Relaxed structures: Fm-3m Ba2MgWO6(100) on Fm-3m BaTe(100)

4 cells of Ba2MgWO6(100) on 5 of BaTe(100), with [01-1] along [01-3]; the film is strained by −2.8% and −2.8% in the plane and +2.7% along its normal. The learned potential PET-MAD placed the film on the substrate, for up to three pairs of terminations. DFT then relaxed up to 6 Å on each side of the interface, with the rest of the substrate held and the rest of the film rigid, and the same atoms of each slab alone.

The interface (70 Ba, 20 Mg, 120 O, 30 Te and 20 W atoms), relaxed in r2SCAN+rVV10:
260
Lattice="4.9642 9.9285 0 -9.9285 4.9642 0 0 0 56" pbc="T T F"
Te -9.924 4.969 7.482
Te -4.959 4.969 7.482
Te 0.005 4.969 7.482
Te -4.959 9.933 7.482
Te 0.005 9.933 7.482
Ba -2.476 2.485 7.562
Ba -7.44 7.449 7.562
Ba -2.476 7.449 7.562
Ba 2.488 7.449 7.562
Ba -2.476 12.414 7.562
Te -2.478 2.489 10.983
Ba -9.922 4.97 10.963
Ba -4.958 4.97 10.963
Ba 0.006 4.97 10.963
Te -7.443 7.453 10.983
Te -2.478 7.453 10.983
Te 2.486 7.453 10.983
Ba -4.958 9.934 10.963
Ba 0.007 9.934 10.963
Te -2.478 12.417 10.983
Te 0 0 14.485
Ba -2.482 2.482 14.485
Te -4.964 4.964 14.485
Te 0 4.964 14.485
Ba -7.446 7.446 14.485
Ba -2.482 7.446 14.485
Ba 2.482 7.446 14.485
Te -4.964 9.928 14.485
Te 0 9.928 14.485
Ba -2.482 12.411 14.485
Ba 0 0 17.995
Te -2.482 2.482 17.995
Ba -4.964 4.964 17.995
Ba 0 4.964 17.995
Te -7.446 7.446 17.995
Te -2.482 7.446 17.995
Te 2.482 7.446 17.995
Ba -4.964 9.928 17.995
Ba 0 9.928 17.995
Te -2.482 12.411 17.995
Ba -2.435 2.573 21.432
Te 0.022 9.955 21.419
Ba -2.4 7.337 21.452
Ba 2.546 7.44 21.527
Te -4.877 9.899 21.454
Ba -2.466 12.512 21.524
Te -0.001 0.059 21.574
Te 0.127 4.945 21.593
Te -4.951 4.986 21.584
Ba -7.402 7.423 21.592
Ba 0.037 9.973 24.696
Te -2.502 2.662 24.811
Ba -4.601 9.812 24.76
Te -2.229 7.311 24.858
Te 2.642 7.492 25.032
Te -2.538 12.468 25.05
Ba -0.245 0.215 25.168
Te -7.262 7.444 25.343
Ba 0.385 4.994 25.423
Ba -4.982 4.9 25.526
O -0.758 0.977 27.941
O -5.607 3.806 27.979
O 1.378 5.859 27.983
O -3.452 8.661 28.033
Ba -3.261 2.308 28.12
Ba -8.173 4.813 28.091
Ba -0.954 7.387 28.12
Ba -5.944 9.751 28.105
W -0.802 1.071 29.827
W 1.568 6.069 29.843
O -6.517 11.613 29.816
O -2.637 12.926 29.839
O -1.447 2.901 29.853
W -5.764 3.59 29.867
O -8.918 6.627 29.917
O -2.734 6.751 29.898
O 0.975 7.892 29.861
W -3.39 8.581 29.87
O -1.521 9.138 29.933
O 2.304 10.444 29.905
O -0.2 11.697 29.856
O -5.128 14.161 29.942
O -3.929 4.132 30.007
O -6.449 5.398 29.967
O -0.265 5.525 30.012
O -5.211 7.987 29.968
O -7.674 9.219 29.961
O -4.024 10.383 29.998
Mg -4.58 12.269 30.144
Mg -2.095 4.83 30.19
Mg -7.065 7.307 30.192
Mg 0.39 9.793 30.17
O -0.837 1.096 31.824
O -5.801 3.566 31.835
O 1.615 6.089 31.832
O -3.349 8.554 31.881
Ba -3.306 2.331 32.04
Ba 0.386 3.584 31.966
Ba -8.291 4.82 32.04
Ba -4.572 6.082 31.98
Ba -0.876 7.32 32.041
Ba 2.872 8.547 31.95
Ba -5.838 9.801 32.043
Ba -2.104 11.026 31.963
O -2.095 4.821 32.184
O -7.067 7.306 32.185
O 0.392 9.796 32.169
O -4.58 12.281 32.168
Mg -0.855 1.104 34.116
O -1.527 3.007 34.115
Mg -5.819 3.586 34.116
O -3.915 4.258 34.117
W -2.096 4.827 34.116
O -0.275 5.395 34.118
O -6.491 5.489 34.115
Mg 1.627 6.068 34.116
O -2.666 6.647 34.116
O -8.879 6.74 34.117
W -7.06 7.309 34.116
O -5.24 7.877 34.118
O 0.956 7.971 34.115
Mg -3.337 8.55 34.116
O -7.63 9.129 34.116
O -1.433 9.222 34.117
W 0.386 9.792 34.116
O 2.207 10.359 34.118
O -4.009 10.453 34.115
O -0.183 11.611 34.116
O -6.397 11.704 34.117
W -4.578 12.274 34.116
O -2.757 12.841 34.118
O -5.148 14.093 34.116
O -2.096 4.826 36.063
O -7.06 7.308 36.063
O 0.386 9.79 36.063
O -4.578 12.273 36.063
Ba -3.339 2.344 36.189
Ba 0.385 3.586 36.189
Ba -8.303 4.827 36.189
Ba -4.579 6.068 36.189
Ba -0.857 7.309 36.189
Ba 2.867 8.55 36.189
Ba -5.821 9.791 36.189
Ba -2.097 11.032 36.189
O -0.854 1.104 36.317
O -5.819 3.586 36.317
O 1.628 6.068 36.317
O -3.337 8.551 36.317
W -0.855 1.104 38.262
O -1.425 2.923 38.262
W -5.819 3.586 38.262
O -3.999 4.154 38.264
Mg -2.096 4.827 38.262
O -6.389 5.405 38.262
O -0.192 5.499 38.263
W 1.627 6.068 38.262
O -8.963 6.636 38.264
O -2.768 6.73 38.261
Mg -7.06 7.309 38.262
O 1.058 7.888 38.262
O -5.156 7.981 38.263
W -3.337 8.55 38.262
O -1.516 9.118 38.264
O -7.732 9.212 38.261
Mg 0.386 9.791 38.262
O -3.907 10.37 38.262
O 2.29 10.463 38.263
O -6.481 11.6 38.264
O -0.286 11.694 38.261
Mg -4.578 12.274 38.262
O -2.674 12.945 38.263
O -5.25 14.176 38.261
O -0.855 1.103 40.209
O -5.819 3.585 40.209
O 1.627 6.067 40.209
O -3.337 8.549 40.209
Ba -3.338 2.345 40.335
Ba 0.384 3.586 40.335
Ba -8.303 4.827 40.335
Ba -4.58 6.068 40.335
Ba -0.856 7.309 40.335
Ba 2.866 8.55 40.335
Ba -5.821 9.791 40.335
Ba -2.098 11.032 40.335
O -2.095 4.827 40.463
O -7.06 7.31 40.463
O 0.387 9.792 40.463
O -4.578 12.274 40.463
Mg -0.855 1.104 42.408
O -1.527 3.007 42.407
Mg -5.819 3.586 42.408
O -3.915 4.258 42.409
W -2.096 4.827 42.408
O -0.275 5.395 42.41
O -6.491 5.489 42.407
Mg 1.627 6.068 42.408
O -2.666 6.647 42.408
O -8.879 6.74 42.409
W -7.06 7.309 42.408
O -5.24 7.877 42.41
O 0.956 7.971 42.407
Mg -3.337 8.55 42.408
O -7.63 9.129 42.408
O -1.433 9.222 42.409
W 0.386 9.792 42.408
O 2.207 10.359 42.41
O -4.009 10.453 42.407
O -0.183 11.611 42.408
O -6.397 11.704 42.409
W -4.578 12.274 42.408
O -2.757 12.841 42.41
O -5.148 14.093 42.408
O -2.097 4.825 44.341
O -7.061 7.308 44.341
O 0.385 9.79 44.341
O -4.579 12.272 44.341
Ba -3.338 2.346 44.479
Ba 0.385 3.587 44.55
Ba -8.302 4.828 44.479
Ba -4.579 6.069 44.55
Ba -0.856 7.31 44.479
Ba 2.867 8.551 44.55
Ba -5.82 9.792 44.479
Ba -2.097 11.033 44.55
O -0.855 1.105 44.667
O -5.82 3.587 44.667
O 1.627 6.069 44.667
O -3.337 8.551 44.667
Mg -2.097 4.827 46.339
Mg -7.061 7.309 46.339
Mg 0.385 9.791 46.339
Mg -4.579 12.273 46.339
O -1.505 2.925 46.601
O -3.971 4.149 46.6
O -6.47 5.407 46.601
O -0.224 5.504 46.602
O -8.935 6.631 46.6
O -2.692 6.728 46.603
O 0.977 7.889 46.601
O -5.188 7.986 46.602
O -1.489 9.113 46.6
O -7.656 9.21 46.603
O -3.987 10.371 46.601
O 2.258 10.468 46.602
O -6.453 11.595 46.6
O -0.21 11.692 46.603
O -2.706 12.95 46.602
O -5.174 14.174 46.603
W -0.855 1.103 46.673
W -5.819 3.585 46.673
W 1.627 6.067 46.673
W -3.337 8.55 46.673
Ba -3.336 2.345 48.424
Ba -8.3 4.827 48.424
Ba -0.854 7.309 48.424
Ba -5.818 9.791 48.424
O -0.853 1.107 48.514
O -5.817 3.589 48.514
O 1.629 6.071 48.514
O -3.335 8.553 48.514

The strained slab of Fm-3m Ba2MgWO6(100) alone (40 Ba, 20 Mg, 120 O and 20 W atoms), relaxed in r2SCAN+rVV10:
200
Lattice="4.9642 9.9285 0 -9.9285 4.9642 0 0 0 33.6" pbc="T T F"
O -0.796 1.119 6.535
O -5.761 3.6 6.535
O 1.685 6.082 6.535
O -3.279 8.565 6.535
Ba -3.28 2.358 6.643
Ba -8.243 4.84 6.643
Ba -0.797 7.322 6.643
Ba -5.762 9.804 6.643
W -0.797 1.116 8.381
O -1.448 2.936 8.448
W -5.762 3.598 8.381
O -3.914 4.165 8.449
O -6.413 5.418 8.448
O -0.163 5.513 8.448
W 1.685 6.08 8.381
O -8.878 6.647 8.449
O -2.628 6.743 8.446
O 1.034 7.9 8.448
O -5.127 7.996 8.447
W -3.28 8.562 8.381
O -1.432 9.129 8.448
O -7.593 9.225 8.446
O -3.931 10.382 8.448
O 2.319 10.478 8.447
O -6.396 11.611 8.448
O -0.146 11.707 8.446
O -2.645 12.96 8.447
O -5.11 14.19 8.446
Mg -2.038 4.84 8.722
Mg -7.003 7.322 8.722
Mg 0.444 9.804 8.722
Mg -4.521 12.286 8.722
O -0.798 1.116 10.384
O -5.762 3.598 10.384
O 1.685 6.08 10.384
O -3.28 8.562 10.383
Ba 0.443 3.598 10.506
Ba -4.521 6.081 10.506
Ba 2.925 8.563 10.506
Ba -2.039 11.044 10.506
Ba -3.279 2.357 10.58
Ba -8.244 4.84 10.58
Ba -0.797 7.322 10.58
Ba -5.761 9.804 10.58
O -2.039 4.84 10.714
O -7.003 7.322 10.714
O 0.444 9.805 10.714
O -4.521 12.287 10.714
Mg -0.798 1.117 12.654
O -1.47 3.02 12.653
Mg -5.762 3.599 12.654
O -3.858 4.271 12.655
W -2.039 4.84 12.654
O -0.218 5.407 12.656
O -6.434 5.502 12.653
Mg 1.684 6.081 12.654
O -2.609 6.659 12.654
O -8.823 6.753 12.655
W -7.003 7.322 12.654
O -5.183 7.89 12.656
O 1.012 7.984 12.653
Mg -3.28 8.563 12.654
O -7.573 9.141 12.654
O -1.376 9.235 12.655
W 0.443 9.804 12.654
O 2.264 10.372 12.656
O -3.952 10.466 12.653
O -0.127 11.623 12.654
O -6.341 11.717 12.655
W -4.521 12.286 12.654
O -2.701 12.854 12.656
O -5.091 14.105 12.654
O -2.039 4.839 14.601
O -7.003 7.321 14.601
O 0.443 9.803 14.601
O -4.521 12.285 14.601
Ba -3.282 2.357 14.727
Ba 0.442 3.598 14.727
Ba -8.246 4.839 14.727
Ba -4.523 6.08 14.727
Ba -0.8 7.321 14.727
Ba 2.924 8.563 14.727
Ba -5.764 9.803 14.727
Ba -2.04 11.045 14.727
O -0.798 1.117 14.855
O -5.762 3.599 14.855
O 1.684 6.081 14.855
O -3.28 8.563 14.855
W -0.798 1.117 16.8
O -1.368 2.936 16.8
W -5.762 3.599 16.8
O -3.942 4.166 16.802
Mg -2.039 4.84 16.8
O -6.332 5.418 16.8
O -0.135 5.512 16.801
W 1.684 6.081 16.8
O -8.906 6.649 16.802
O -2.711 6.743 16.799
Mg -7.003 7.322 16.8
O 1.114 7.9 16.8
O -5.099 7.994 16.801
W -3.28 8.563 16.8
O -1.46 9.131 16.802
O -7.675 9.225 16.799
Mg 0.443 9.804 16.8
O -3.85 10.382 16.8
O 2.347 10.476 16.801
O -6.424 11.613 16.802
O -0.229 11.707 16.799
Mg -4.521 12.286 16.8
O -2.617 12.958 16.801
O -5.193 14.189 16.799
O -0.798 1.116 18.747
O -5.762 3.598 18.747
O 1.684 6.08 18.747
O -3.28 8.562 18.747
Ba -3.281 2.357 18.873
Ba 0.441 3.598 18.873
Ba -8.246 4.84 18.873
Ba -4.523 6.08 18.873
Ba -0.799 7.322 18.873
Ba 2.923 8.562 18.873
Ba -5.764 9.804 18.873
Ba -2.041 11.044 18.873
O -2.039 4.84 19.001
O -7.003 7.322 19.001
O 0.443 9.804 19.001
O -4.521 12.286 19.001
Mg -0.798 1.117 20.946
O -1.47 3.02 20.945
Mg -5.762 3.599 20.946
O -3.858 4.271 20.947
W -2.039 4.84 20.946
O -0.218 5.407 20.948
O -6.434 5.502 20.945
Mg 1.684 6.081 20.946
O -2.609 6.659 20.946
O -8.823 6.753 20.947
W -7.003 7.322 20.946
O -5.183 7.89 20.948
O 1.012 7.984 20.945
Mg -3.28 8.563 20.946
O -7.573 9.141 20.946
O -1.376 9.235 20.947
W 0.443 9.804 20.946
O 2.264 10.372 20.948
O -3.952 10.466 20.945
O -0.127 11.623 20.946
O -6.341 11.717 20.947
W -4.521 12.286 20.946
O -2.701 12.854 20.948
O -5.091 14.105 20.946
O -2.04 4.838 22.879
O -7.005 7.32 22.879
O 0.442 9.802 22.879
O -4.523 12.284 22.879
Ba -3.281 2.358 23.017
Ba -8.246 4.84 23.017
Ba -0.799 7.323 23.017
Ba -5.763 9.805 23.017
Ba 0.442 3.599 23.087
Ba -4.522 6.081 23.087
Ba 2.924 8.563 23.087
Ba -2.04 11.045 23.087
O -0.798 1.117 23.205
O -5.763 3.6 23.205
O 1.684 6.082 23.205
O -3.281 8.564 23.205
Mg -2.04 4.84 24.878
Mg -7.004 7.322 24.878
Mg 0.442 9.804 24.878
Mg -4.522 12.286 24.878
O -1.449 2.937 25.139
O -3.914 4.161 25.138
O -6.413 5.419 25.139
O -0.167 5.516 25.14
O -8.879 6.643 25.138
O -2.635 6.741 25.141
O 1.034 7.901 25.139
O -5.131 7.998 25.14
O -1.432 9.126 25.138
O -7.6 9.223 25.141
O -3.931 10.384 25.139
O 2.315 10.481 25.14
O -6.396 11.608 25.138
O -0.153 11.705 25.141
O -2.649 12.963 25.14
O -5.117 14.187 25.141
W -0.798 1.116 25.212
W -5.763 3.598 25.212
W 1.684 6.08 25.212
W -3.28 8.562 25.212
Ba -3.279 2.357 26.962
Ba -8.243 4.84 26.962
Ba -0.797 7.322 26.962
Ba -5.761 9.804 26.962
O -0.796 1.119 27.052
O -5.76 3.601 27.052
O 1.686 6.083 27.052
O -3.278 8.566 27.052
